Relaxed point defects in CdCaO2 (P4/mmm)

Each is one defect in a periodic cell, named by the atoms that it adds and removes. Nearby atoms may have rearranged, and its site needn't be the most stable one. Unless it was free, the lattice is the bulk crystal's, which may come from another functional.

O in place of one Cd atom (Ca16Cd15O33, charge -1, atomic moments summing to 0.9 μB), loosely relaxed in r2SCAN:
64
Lattice="-6.7167 -6.7167 0 6.7167 -6.7167 0 0 -6.7167 9.4734" pbc="T T T"
O -1.839 -11.601 0.037
O 1.818 -11.619 0.024
Cd -3.364 -10.08 0.022
Cd -0.003 -10.137 0.024
Cd 3.34 -10.087 0.043
O -4.88 -8.554 0.043
O 4.86 -8.57 0.03
O -1.658 -8.371 0.005
O 1.653 -8.369 0.002
Cd -3.422 -6.72 0.027
Cd 3.428 -6.726 0.013
O -1.661 -5.063 0.004
O 1.654 -5.067 0.002
Cd -0.009 -3.284 0.017
O -0.011 -6.719 2.32
Ca -1.654 -11.793 2.367
Ca 1.63 -11.799 2.359
O -3.366 -10.082 2.429
O -0.007 -10.075 2.379
O 3.344 -10.078 2.433
Ca -5.083 -8.363 2.364
Ca -1.707 -8.419 2.354
Ca 1.689 -8.411 2.362
Ca 5.059 -8.368 2.368
O -3.363 -6.719 2.382
O 3.35 -6.72 2.38
Ca -1.703 -5.019 2.363
Ca 1.686 -5.027 2.361
O -0.008 -3.362 2.378
O -0.014 -13.44 2.552
Cd -0.025 -6.734 4.54
Cd -3.368 -10.078 4.732
O -1.678 -8.388 4.737
O -1.678 -5.053 4.743
O 1.66 -5.051 4.745
Cd -0.012 -13.441 4.776
Cd 3.347 -13.431 4.751
O -1.707 -11.74 4.762
O 1.683 -11.741 4.756
Cd -0.004 -10.078 4.755
Cd 3.347 -10.078 4.757
Cd 6.705 -10.092 4.763
O -5.032 -8.42 4.761
O 1.653 -8.385 4.751
O 5.011 -8.417 4.761
Cd 3.336 -6.723 4.766
O 0.155 -6.57 6.738
O -0.003 -16.798 7.143
Ca -1.697 -15.124 7.118
Ca 1.667 -15.102 7.117
O -3.367 -13.43 7.144
O -0.004 -13.429 7.08
O 3.354 -13.433 7.119
Ca -1.675 -11.758 7.118
Ca 1.687 -11.737 7.115
O -3.353 -10.061 7.067
O -0.007 -10.063 7.127
O 3.353 -10.073 7.081
Ca -1.709 -8.414 7.135
Ca 5.069 -11.798 7.181
Ca -4.985 -11.698 7.166
Ca 1.631 -8.354 7.199
O -0.271 -6.907 8.121
Cd -0.003 -13.432 9.456

O in place of one Cd atom (Ca16Cd15O33, charge -3, atomic moments summing to 0.9 μB), loosely relaxed in r2SCAN:
64
Lattice="-6.7167 -6.7167 0 6.7167 -6.7167 0 0 -6.7167 9.4734" pbc="T T T"
O -0.016 -12.028 0.012
O 1.644 -8.367 -0.001
Cd 3.312 -6.805 0.002
O -1.559 -5.057 -0.001
O 1.55 -5.055 0.001
O 4.476 -5.005 0
Cd 3.232 -3.325 -0.001
O -1.753 -1.759 0
O 1.749 -1.756 -0.001
Ca -1.593 -11.841 2.17
Ca 1.587 -11.844 2.166
O -3.364 -10.085 2.415
O -0.002 -10.06 2.404
O 3.356 -10.085 2.414
Ca -5.073 -8.38 2.355
Ca -1.7 -8.435 2.404
Ca 1.695 -8.434 2.406
Ca 5.067 -8.382 2.355
O -3.349 -6.753 2.396
O 3.344 -6.753 2.401
O -0.004 -6.74 2.398
Ca -1.711 -5.044 2.366
Ca 1.705 -5.045 2.365
O -0.002 -3.381 2.392
O -0.004 -13.501 2.589
O -1.686 -11.766 4.726
O 1.686 -11.767 4.727
O 5.029 -11.767 4.748
Cd -3.358 -10.12 4.735
Cd -0.001 -10.116 4.723
Cd 3.357 -10.121 4.736
O -5.022 -8.433 4.742
O -1.697 -8.431 4.731
O 1.694 -8.435 4.732
O 5.02 -8.436 4.742
Cd -3.36 -6.718 4.735
Cd -0.002 -6.724 4.696
Cd 3.359 -6.719 4.734
O 1.684 -5.049 4.747
Cd -0.002 -3.399 4.75
Cd -0.001 -13.442 4.775
O 0.002 -6.781 6.885
O 0 -16.776 7.071
Ca -1.699 -15.15 7.068
Ca 1.698 -15.151 7.068
O -3.348 -13.467 7.07
O 0.001 -13.459 7.072
O 3.347 -13.469 7.075
Ca -1.703 -11.762 7.108
Ca 1.706 -11.761 7.109
O -3.354 -10.085 7.055
O 0 -10.096 7.08
O 3.357 -10.084 7.058
Ca -1.645 -8.379 7.118
Ca 1.646 -8.381 7.118
Ca -5.123 -11.835 7.291
Ca 5.127 -11.841 7.306
Cd 0.002 -16.632 9.471
O -1.649 -15.085 9.472
Cd -3.318 -13.517 9.47
Cd -0.003 -13.405 9.472
O -4.493 -11.719 9.466
Cd -3.236 -10.045 9.471
Cd -0.002 -10.001 9.472

Ca in place of one O atom (Ca17Cd16O31, charge +2), relaxed in r2SCAN:
64
Lattice="-6.7167 -6.7167 0 6.7167 -6.7167 0 0 -6.7167 9.4734" pbc="T T T"
Cd -0.113 -9.181 0.012
O 4.832 -5.036 0.001
Cd -0.114 -0.899 0.012
O 0.075 -13.322 1.976
O 0.074 -10.183 1.979
O 0.021 -6.751 2.292
Ca 1.72 -5.037 2.336
O 0.021 -3.322 2.292
Ca -1.698 -11.753 2.376
O -3.33 -10.061 2.431
Ca -4.989 -8.382 2.379
Ca -1.724 -8.352 2.388
Ca 1.728 -8.407 2.378
Ca 4.993 -8.437 2.389
O 3.386 -6.729 2.431
Ca -1.664 -5.037 2.367
O 3.368 -10.092 2.511
O -3.349 -6.698 2.511
Ca 1.765 -11.753 2.593
Cd 0.016 -6.723 4.628
O 1.627 -5.038 4.645
Cd 0.017 -3.353 4.628
O -1.586 -15.117 4.734
O 1.612 -15.117 4.733
O -1.563 -11.754 4.705
Cd -3.321 -10.064 4.687
O -1.587 -8.391 4.734
O 1.613 -8.39 4.733
Cd 3.397 -6.727 4.688
Cd 0.018 -13.441 4.816
O 1.628 -11.754 4.802
Cd 0.018 -10.066 4.816
Cd 3.389 -10.065 4.773
Cd -3.328 -6.727 4.773
O -1.56 -5.037 4.76
Ca -4.946 -11.755 6.847
O -3.343 -13.414 6.951
O 3.386 -13.449 7.032
O -3.343 -10.096 6.951
O 3.386 -10.06 7.032
Ca -1.716 -15.074 7.078
Ca 1.726 -15.127 7.089
Ca -1.658 -11.754 7.093
Ca 1.719 -11.755 7.116
Ca 5.008 -11.755 7.078
Ca -1.717 -8.436 7.079
Ca 1.726 -8.382 7.089
O 0.024 -13.468 7.161
O 0.025 -10.04 7.162
O 0.078 -16.913 7.515
O 0.078 -6.597 7.517
Ca 0.244 -18.474 9.424
Cd -3.326 -16.785 9.468
O 4.753 -15.34 9.468
O -4.863 -15.189 9.47
O 1.851 -15.033 9.47
O -1.961 -14.885 9.466
Cd 3.392 -13.439 9.468
Cd -3.503 -13.216 9.465
Cd 0.045 -13.232 9.463
O -1.607 -11.755 9.464
O 1.765 -11.754 9.464
Cd -3.505 -10.293 9.466
Cd 0.045 -10.279 9.464

Ca in place of one O atom (Ca17Cd16O31, charge +4), loosely relaxed in r2SCAN:
64
Lattice="-6.7167 -6.7167 0 6.7167 -6.7167 0 0 -6.7167 9.4734" pbc="T T T"
O -1.473 -11.729 0.02
Cd 0.002 -10.02 0.03
Cd 3.36 -10.025 0.033
O 1.682 -8.515 0.006
O -5.041 -7.914 0.028
O -1.871 -5.011 0.021
Cd -2.917 -6.943 0.29
Cd 6.273 -6.947 0.299
O -0.013 -6.714 2.25
O 3.379 -6.714 2.25
Ca 1.682 -5.008 2.242
O -3.336 -10.024 2.273
O -0.016 -3.306 2.274
Ca -1.685 -11.731 2.41
O 0.053 -10.114 2.393
O 3.311 -10.116 2.394
Ca -5.035 -8.368 2.374
Ca -1.597 -8.438 2.442
Ca 1.683 -8.391 2.39
Ca 4.959 -8.441 2.447
Ca -1.666 -5.016 2.409
O -0.016 -13.416 2.462
O -3.338 -6.699 2.456
Ca 1.68 -11.769 2.6
O 1.685 -5.017 4.443
Cd -3.297 -9.984 4.624
Cd 6.659 -9.983 4.621
O -5.036 -8.404 4.747
O 1.682 -8.343 4.75
Cd 0.008 -6.703 4.673
Cd 3.356 -6.702 4.676
Cd -0.026 -13.422 4.802
Cd 3.388 -13.424 4.802
O -1.727 -11.732 4.759
O 1.684 -11.747 4.821
Cd 0.005 -10.071 4.794
Cd 3.358 -10.071 4.796
O -1.628 -8.366 4.765
O 4.988 -8.369 4.768
O -1.625 -5.018 4.759
Ca -5.033 -11.465 6.491
O 0.035 -16.77 7.108
Ca -1.685 -15.092 7.107
Ca 1.683 -15.067 7.101
Ca -1.719 -11.731 7.12
Ca 1.682 -11.73 7.123
Ca 5.077 -11.727 7.119
O -3.389 -10.054 7.11
Ca -1.671 -8.377 7.104
Ca 1.681 -8.413 7.081
O -0.026 -13.41 7.175
O 3.39 -13.41 7.18
O -3.505 -13.275 7.215
O -0.006 -10.041 7.169
O 3.367 -10.04 7.173
O 0.146 -6.559 7.207
Ca -5.044 -12.611 8.676
O 1.681 -11.7 9.427
O -1.58 -15.246 9.471
Cd 0.081 -13.437 9.454
Cd 3.279 -13.439 9.455
Cd -0.044 -10.127 9.461
Cd 3.411 -10.129 9.463
O -1.775 -8.535 9.469

Ca in place of one O atom (Ca17Cd16O31, charge +3, atomic moments summing to 0.6 μB), relaxed in r2SCAN:
64
Lattice="-6.7167 -6.7167 0 6.7167 -6.7167 0 0 -6.7167 9.4734" pbc="T T T"
Cd -0.061 -9.172 0.004
Cd -0.061 -0.908 0.003
O 0.089 -13.311 1.957
O 0.089 -10.196 1.959
O 0.011 -6.748 2.264
Ca 1.721 -5.037 2.336
O 0.011 -3.326 2.263
Ca -1.702 -11.753 2.381
O -3.334 -10.064 2.436
Ca -4.989 -8.389 2.383
Ca -1.716 -8.374 2.384
Ca 1.728 -8.4 2.383
Ca 5.002 -8.415 2.385
O 3.383 -6.727 2.436
Ca -1.673 -5.037 2.384
O 3.364 -10.096 2.467
O -3.352 -6.694 2.467
Ca 1.752 -11.753 2.609
Cd 0.013 -6.725 4.62
O 1.619 -5.038 4.648
Cd 0.013 -3.352 4.62
O -1.589 -15.115 4.732
O 1.612 -15.115 4.732
O -1.568 -11.754 4.712
Cd -3.326 -10.064 4.698
O -1.59 -8.393 4.732
O 1.612 -8.393 4.732
Cd 3.392 -6.727 4.698
Cd 0.014 -13.441 4.833
O 1.622 -11.754 4.806
Cd 0.014 -10.066 4.833
Cd 3.388 -10.064 4.761
Cd -3.329 -6.727 4.762
O -1.567 -5.037 4.752
Ca -4.961 -11.755 6.843
O -3.351 -13.409 6.992
O 3.382 -13.446 7.026
O -3.351 -10.1 6.992
O 3.382 -10.063 7.026
Ca -1.712 -15.094 7.079
Ca 1.726 -15.12 7.083
Ca -1.67 -11.755 7.076
Ca 1.72 -11.754 7.12
Ca 5.008 -11.754 7.076
Ca -1.714 -8.415 7.08
Ca 1.727 -8.389 7.082
O 0.013 -13.465 7.193
O 0.012 -10.043 7.194
O 0.092 -16.92 7.52
O 0.092 -6.59 7.521
Ca 0.218 -18.475 9.445
Cd -3.331 -16.798 9.468
O 4.799 -15.295 9.466
O -4.807 -15.151 9.469
O 1.907 -15.071 9.469
O -1.915 -14.928 9.466
Cd 3.386 -13.426 9.468
Cd -3.436 -13.321 9.467
Cd -0.003 -13.216 9.465
O -1.75 -11.755 9.466
O 1.722 -11.754 9.465
O 4.819 -11.753 9.471
Cd -0.004 -10.296 9.464
Cd -3.438 -10.187 9.467

Cd in place of one O atom (Ca16Cd17O31, charge +2), loosely relaxed in r2SCAN:
64
Lattice="-6.7167 -6.7167 0 6.7167 -6.7167 0 0 -6.7167 9.4734" pbc="T T T"
Cd -0.165 -9.904 0
O -3.347 -10.057 2.335
O -0.012 -6.723 2.327
O 3.372 -6.725 2.33
Ca 1.681 -5.034 2.321
O -0.009 -3.342 2.33
O 0.021 -13.405 2.366
Ca -1.668 -11.748 2.362
O 0.023 -10.094 2.373
O 3.339 -10.088 2.365
Ca -5.036 -8.379 2.364
Ca -1.677 -8.393 2.397
Ca 1.68 -8.402 2.364
Ca 5.039 -8.393 2.399
O -3.375 -6.694 2.362
Ca -1.689 -5.031 2.362
Ca 1.685 -11.75 2.701
O 1.676 -5.036 4.592
O -1.677 -11.752 4.733
Cd -3.341 -10.057 4.681
O -5.035 -8.39 4.733
O -1.676 -8.384 4.731
O 1.681 -8.391 4.733
O 5.039 -8.396 4.732
Cd -0.013 -6.728 4.677
Cd 3.375 -6.727 4.68
O -1.677 -5.036 4.733
Cd -0.014 -3.339 4.679
Cd -0.011 -13.443 4.786
Cd 3.375 -13.444 4.788
Cd -0.013 -10.058 4.785
Cd 3.376 -10.056 4.787
O 1.687 -11.751 4.864
Ca -5.038 -11.753 6.749
O 0.026 -16.807 7.097
Ca -1.675 -15.111 7.067
Ca 1.681 -15.119 7.104
O -3.376 -13.405 7.097
O -0.01 -13.442 7.133
O 3.375 -13.442 7.138
Ca 1.683 -11.752 7.139
Ca -1.688 -11.748 7.105
Ca 5.052 -11.748 7.105
O -3.379 -10.095 7.092
O -0.007 -10.059 7.131
O 3.372 -10.059 7.134
Ca -1.676 -8.393 7.065
Ca 1.682 -8.378 7.103
O 0.023 -6.693 7.105
O -1.642 -18.463 9.472
O -5.035 -15.079 9.47
O -1.677 -15.108 9.468
O 1.68 -15.146 9.47
Cd -3.189 -13.597 9.47
Cd 0.031 -13.401 9.468
Cd 3.329 -13.401 9.468
Cd -5.037 -11.75 9.459
O 1.681 -11.751 9.467
O -1.712 -11.748 9.469
Cd 0.032 -10.1 9.468
Cd 3.331 -10.1 9.468
Cd -3.193 -9.908 9.472
O -1.679 -8.393 9.468
Cd -0.164 -6.879 9.472

Cd in place of one O atom (Ca16Cd17O31, charge +4), loosely relaxed in r2SCAN:
64
Lattice="-6.7167 -6.7167 0 6.7167 -6.7167 0 0 -6.7167 9.4734" pbc="T T T"
O -1.675 -11.545 0.011
O -1.7 -4.782 0.008
O 1.668 -1.803 0
Cd -2.532 -6.724 0.179
Cd 6.016 -6.732 0.184
O -3.375 -6.651 2.23
O -0.03 -6.702 2.211
O 3.365 -6.703 2.233
O 0.007 -13.378 2.275
Ca 1.677 -4.979 2.315
Ca -1.715 -11.692 2.413
O 0.027 -10.09 2.409
O 3.322 -10.083 2.418
O -3.358 -10.029 2.429
Ca -5.037 -8.369 2.366
Ca -1.649 -8.435 2.412
Ca 1.675 -8.394 2.372
Ca 4.997 -8.418 2.413
Ca -1.653 -4.957 2.422
O -0.008 -3.306 2.424
Ca 1.674 -11.727 2.551
Cd -0.001 -6.693 4.612
Cd 3.354 -6.691 4.62
O 1.67 -5.084 4.608
Cd -0.021 -16.711 4.699
O 1.681 -15.015 4.729
Cd -0.012 -10.06 4.748
Cd 3.365 -10.057 4.746
Cd -3.339 -9.998 4.702
O -1.644 -8.304 4.746
O 1.67 -8.289 4.721
O -1.717 -15.023 4.753
Cd -0.021 -13.412 4.768
Cd 3.377 -13.411 4.775
O -1.709 -11.788 4.752
O 1.68 -11.787 4.781
O -1.647 -5.08 4.754
Ca -5.039 -11.598 6.767
O 0.018 -16.759 7.04
O -3.378 -10.039 7.038
O -0.005 -10.039 7.037
O 3.365 -10.047 7.03
Ca 1.679 -8.463 7.014
Ca -1.681 -15.105 7.097
Ca 1.679 -15.073 7.069
Ca -1.677 -11.691 7.092
Ca 1.679 -11.725 7.104
Ca 5.04 -11.703 7.1
Ca -1.68 -8.383 7.096
O -0.029 -13.41 7.221
O 3.381 -13.41 7.208
O -3.445 -13.31 7.43
O 0.128 -6.587 7.468
Cd -4.971 -13.164 9.049
O 1.686 -11.68 9.45
Cd -3.377 -16.764 9.468
Cd 0 -16.786 9.464
Cd 3.348 -16.761 9.465
O -1.601 -15.293 9.469
O 1.677 -15.298 9.459
Cd 0.224 -13.436 9.451
Cd 3.212 -13.421 9.456
Cd 0.01 -10.037 9.467
O -1.781 -8.523 9.472

Cd in place of one O atom (Ca16Cd17O31, charge +3, atomic moments summing to 0.7 μB), loosely relaxed in r2SCAN:
64
Lattice="-6.7167 -6.7167 0 6.7167 -6.7167 0 0 -6.7167 9.4734" pbc="T T T"
O -1.7 -11.634 0.016
O -1.544 -8.564 0
O -5.037 -8.316 0.004
O -1.66 -4.91 0.014
O -1.815 -1.838 0
Cd -2.711 -6.826 0.199
Cd 6.09 -6.828 0.197
O -0.028 -13.407 2.349
O -3.323 -6.692 2.346
O -0.005 -6.711 2.253
O 3.363 -6.71 2.262
Ca 1.681 -4.988 2.289
Ca -1.707 -11.709 2.404
O 0.039 -10.109 2.411
O 3.323 -10.105 2.414
O -3.351 -10.024 2.376
Ca -5.035 -8.353 2.361
Ca -1.616 -8.44 2.423
Ca 1.681 -8.402 2.368
Ca 4.977 -8.436 2.421
Ca -1.647 -4.988 2.405
O -0.004 -3.305 2.373
Ca 1.681 -11.756 2.534
Cd 0.003 -6.695 4.639
Cd 3.358 -6.694 4.643
O 1.676 -5.057 4.559
Cd -0.031 -16.707 4.672
O 1.681 -15.045 4.732
Cd -3.325 -9.993 4.672
O 1.678 -8.301 4.741
O -1.725 -15.053 4.755
Cd -0.023 -13.413 4.773
Cd 3.385 -13.414 4.774
O -1.716 -11.769 4.754
O 1.684 -11.768 4.781
Cd 0.007 -10.063 4.77
Cd 3.354 -10.06 4.77
O -1.629 -8.333 4.756
O -1.636 -5.054 4.754
Ca -5.038 -11.558 6.69
O 0.015 -16.752 7.036
O -3.371 -10.035 7.031
Ca -1.676 -15.101 7.099
Ca 1.68 -15.062 7.086
Ca -1.685 -11.706 7.11
Ca 1.681 -11.72 7.102
Ca 5.044 -11.706 7.11
O 0.003 -10.032 7.082
O 3.358 -10.033 7.082
Ca -1.678 -8.383 7.099
Ca 1.68 -8.395 7.076
O -0.023 -13.407 7.175
O 3.383 -13.407 7.174
O -3.454 -13.303 7.364
O 0.1 -6.588 7.374
Cd -5.023 -12.818 9.007
O 1.682 -11.676 9.438
Cd 0.038 -16.842 9.465
Cd -3.377 -16.745 9.464
O 1.682 -15.236 9.463
Cd 0.151 -13.428 9.451
Cd 3.221 -13.426 9.454
Cd -3.393 -10.121 9.464
Cd 0.021 -10.028 9.464

One O vacancy (Ca32Cd32O63, charge +2), relaxed in r2SCAN:
127
Lattice="6.7167 6.7167 -9.4734 6.7167 -6.7167 -9.4734 -6.7167 6.7167 -9.4734" pbc="T T T"
O 5.037 5.037 -23.683
Cd 6.708 6.708 -23.666
Ca 5.043 1.679 -21.311
Ca 11.749 1.678 -21.311
O 3.336 3.335 -21.252
O 6.712 3.358 -21.307
Ca 1.679 5.043 -21.311
Ca 5.05 5.05 -21.318
O 3.357 6.712 -21.306
Ca 1.679 11.749 -21.311
O 4.965 1.68 -18.947
O 8.397 1.679 -18.947
Cd 6.739 3.366 -18.946
Cd 10.054 3.367 -18.947
Cd 3.46 3.457 -18.947
O 1.679 4.96 -18.947
O 5.063 5.064 -18.947
Cd 3.367 6.738 -18.947
O 1.679 8.396 -18.947
Cd 3.367 10.054 -18.947
O 0.023 0.022 -16.639
O 3.335 0.024 -16.642
O 6.712 0 -16.586
O 10.081 0 -16.586
Ca 5.044 1.679 -16.582
Ca 8.396 1.679 -16.576
Ca 11.749 1.679 -16.582
O 0.025 3.334 -16.641
O 3.334 3.333 -16.642
O 6.712 3.358 -16.586
Ca 1.68 5.043 -16.583
Ca 5.049 5.048 -16.575
O 0.001 6.711 -16.587
O 3.358 6.712 -16.587
Ca 1.68 8.395 -16.576
O 0.001 10.08 -16.587
Ca 1.679 11.749 -16.582
Ca 1.679 1.678 -16.445
O 1.68 -1.662 -14.221
O 5.037 -1.679 -14.21
O 8.396 -1.697 -14.199
Cd 3.368 -0.009 -14.193
Cd 6.72 0.003 -14.21
Cd 10.072 0.003 -14.21
O -1.662 1.679 -14.221
O 1.68 1.679 -14.206
O 5.019 1.679 -14.222
O 8.396 1.679 -14.21
Cd -0.009 3.367 -14.193
Cd 3.368 3.367 -14.192
Cd 6.72 3.355 -14.21
Cd 10.072 3.355 -14.21
O -1.679 5.037 -14.21
O 1.679 5.019 -14.222
O 5.037 5.037 -14.21
Cd 0.003 6.719 -14.21
Cd 3.355 6.719 -14.21
Cd 6.708 6.708 -14.227
O -1.697 8.395 -14.199
O 1.679 8.395 -14.21
Cd 0.003 10.071 -14.21
Cd 3.355 10.071 -14.21
O 3.364 -3.359 -11.833
O 6.74 -3.382 -11.779
Ca 1.679 -1.675 -11.841
Ca 5.026 -1.667 -11.845
O 0.002 0.001 -11.847
O 3.357 0.001 -11.846
O 6.718 -0.005 -11.833
Ca -1.675 1.679 -11.841
Ca 1.68 1.679 -11.839
Ca 5.033 1.679 -11.841
Ca 8.396 1.68 -11.844
O -3.359 3.364 -11.832
O 0.001 3.357 -11.846
O 3.358 3.358 -11.846
O 6.716 3.363 -11.833
Ca -1.667 5.026 -11.845
Ca 1.679 5.032 -11.841
Ca 5.026 5.027 -11.846
O -3.383 6.741 -11.778
O -0.005 6.717 -11.834
O 3.363 6.716 -11.834
Ca 1.679 8.396 -11.844
O 5.113 -5.038 -9.473
Cd 6.617 -3.26 -9.473
O 1.679 -1.676 -9.473
O 5.013 -1.653 -9.473
Cd 0.01 0.01 -9.473
Cd 3.348 0.01 -9.473
Cd 6.709 0.021 -9.473
O -1.675 1.679 -9.473
O 1.679 1.679 -9.473
O 5.034 1.679 -9.473
Cd 0.011 3.348 -9.473
Cd 3.348 3.348 -9.473
Cd 6.708 3.338 -9.473
O -1.654 5.011 -9.473
O 1.679 5.034 -9.473
O 5.013 5.011 -9.473
O -5.038 5.115 -9.473
Cd -3.257 6.618 -9.473
Cd 6.616 6.618 -9.473
Cd 0.022 6.709 -9.473
Cd 3.338 6.708 -9.473
O 3.364 -3.359 -7.113
Ca 1.68 -1.674 -7.105
Ca 5.026 -1.668 -7.101
O 0.001 0 -7.1
O 3.358 0.001 -7.101
Ca -1.674 1.679 -7.106
Ca 1.679 1.679 -7.108
Ca 5.033 1.679 -7.105
O -3.359 3.363 -7.114
O 0.002 3.357 -7.1
O 3.357 3.357 -7.1
Ca -1.667 5.025 -7.101
Ca 1.679 5.033 -7.105
Ca 5.025 5.025 -7.101
Cd 3.368 -0.009 -4.754
Cd -0.009 3.367 -4.753
Cd 3.368 3.367 -4.754
O 1.68 -1.662 -4.725
O -1.662 1.679 -4.726
O 1.68 1.679 -4.74
Ca 1.679 1.68 -2.501
O 0.024 0.024 -2.307

One Cd vacancy (Ca32Cd31O64, charge -2), loosely relaxed in r2SCAN:
127
Lattice="6.7167 6.7167 -9.4734 6.7167 -6.7167 -9.4734 -6.7167 6.7167 -9.4734" pbc="T T T"
O 5.019 5.018 -23.681
Ca 1.643 1.644 -21.262
O 3.365 3.364 -21.337
O 6.717 3.357 -21.317
Ca 5.033 5.033 -21.323
O 3.357 6.716 -21.317
O 5.056 1.669 -18.947
O 8.378 1.668 -18.947
O 1.807 1.805 -18.946
O 11.627 1.805 -18.947
Cd 6.717 3.342 -18.947
Cd 3.381 3.38 -18.947
O 5.044 5.044 -18.947
O 1.67 5.055 -18.947
Cd 3.342 6.716 -18.947
O 1.67 8.378 -18.947
O 3.358 0 -16.577
O 6.717 0 -16.568
O 10.076 0 -16.577
Ca 1.643 1.643 -16.63
Ca 5.027 1.676 -16.583
Ca 8.406 1.675 -16.583
O 0.001 3.357 -16.577
O 3.364 3.364 -16.557
O 6.717 3.357 -16.577
Ca 1.676 5.027 -16.583
Ca 5.033 5.032 -16.57
O 0 6.716 -16.568
O 3.358 6.716 -16.576
Ca 1.676 8.406 -16.583
O 0.001 10.076 -16.577
O 0 0 -16.406
O 1.698 -1.698 -14.207
O 5.047 -1.67 -14.21
O 8.387 -1.67 -14.21
Cd 0 0 -14.197
Cd 3.351 0 -14.221
Cd 6.717 0 -14.21
Cd 10.083 0 -14.221
O -1.698 1.697 -14.207
O 1.698 1.697 -14.207
O 5.047 1.67 -14.21
O 8.387 1.669 -14.21
Cd 0 3.35 -14.221
Cd 3.359 3.358 -14.21
Cd 6.717 3.366 -14.199
O -1.669 5.046 -14.21
O 1.67 5.046 -14.21
O 5.019 5.018 -14.213
Cd 0 6.716 -14.21
Cd 3.367 6.716 -14.199
O -1.669 8.386 -14.21
O 1.67 8.386 -14.21
Cd 0 10.083 -14.221
O 3.353 -3.353 -11.863
O 6.718 -0.001 -11.852
Ca -1.684 1.683 -11.85
Ca 1.684 1.684 -11.85
O -3.351 3.352 -11.864
O 3.353 3.352 -11.863
O 0.001 6.716 -11.852
O 6.716 -3.36 -11.843
Ca 1.684 -1.685 -11.85
Ca 5.041 -1.689 -11.837
Ca 8.392 -1.691 -11.837
O 0.001 0 -11.848
O 3.359 0 -11.843
Ca 5.042 1.689 -11.837
Ca 8.392 1.69 -11.837
O 0 3.359 -11.843
O 6.716 3.359 -11.843
Ca -1.689 5.041 -11.837
Ca 1.69 5.04 -11.837
Ca -5.073 5.072 -11.789
Ca 5.073 5.074 -11.789
O -3.36 6.716 -11.843
O 3.359 6.716 -11.843
Ca -1.689 8.391 -11.838
Ca 1.69 8.392 -11.837
Ca 5.073 8.358 -11.789
Cd 6.717 -3.451 -9.473
Cd 3.336 -3.337 -9.473
O 1.673 -1.673 -9.473
O 5.048 -1.662 -9.473
Cd 0 0 -9.473
Cd 3.375 0 -9.473
Cd 6.717 0 -9.473
O -1.673 1.672 -9.473
O 1.673 1.672 -9.473
O 5.047 1.661 -9.473
Cd -3.336 3.336 -9.473
Cd 3.336 3.336 -9.473
Cd 0 3.374 -9.473
Cd 6.717 3.451 -9.473
O -4.91 4.911 -9.473
O 4.911 4.911 -9.474
O -1.661 5.047 -9.473
O 1.661 5.047 -9.473
Cd -3.451 6.716 -9.473
Cd 0 6.716 -9.473
Cd 3.451 6.716 -9.474
Ca 5.074 -5.073 -7.157
Ca -5.073 5.074 -7.157
Ca 5.073 5.073 -7.157
O 3.352 -3.352 -7.083
Ca 1.684 -1.684 -7.097
Ca 5.042 -1.69 -7.11
O 0 0 -7.099
O 3.36 0 -7.103
Ca -1.684 1.684 -7.097
Ca 1.684 1.683 -7.096
Ca 5.042 1.69 -7.109
O -3.352 3.352 -7.083
O 0 3.359 -7.103
O 3.352 3.352 -7.083
Ca -1.689 5.041 -7.109
Ca 1.69 5.041 -7.109
Cd 3.359 -3.359 -4.736
O 1.698 -1.698 -4.739
Cd 0 -0.001 -4.749
Cd 3.351 0 -4.726
O -1.698 1.697 -4.739
O 1.698 1.697 -4.739
Cd 0 3.35 -4.726
Cd -3.358 3.358 -4.736
Cd 3.359 3.358 -4.736
O 0.001 -0.001 -2.541
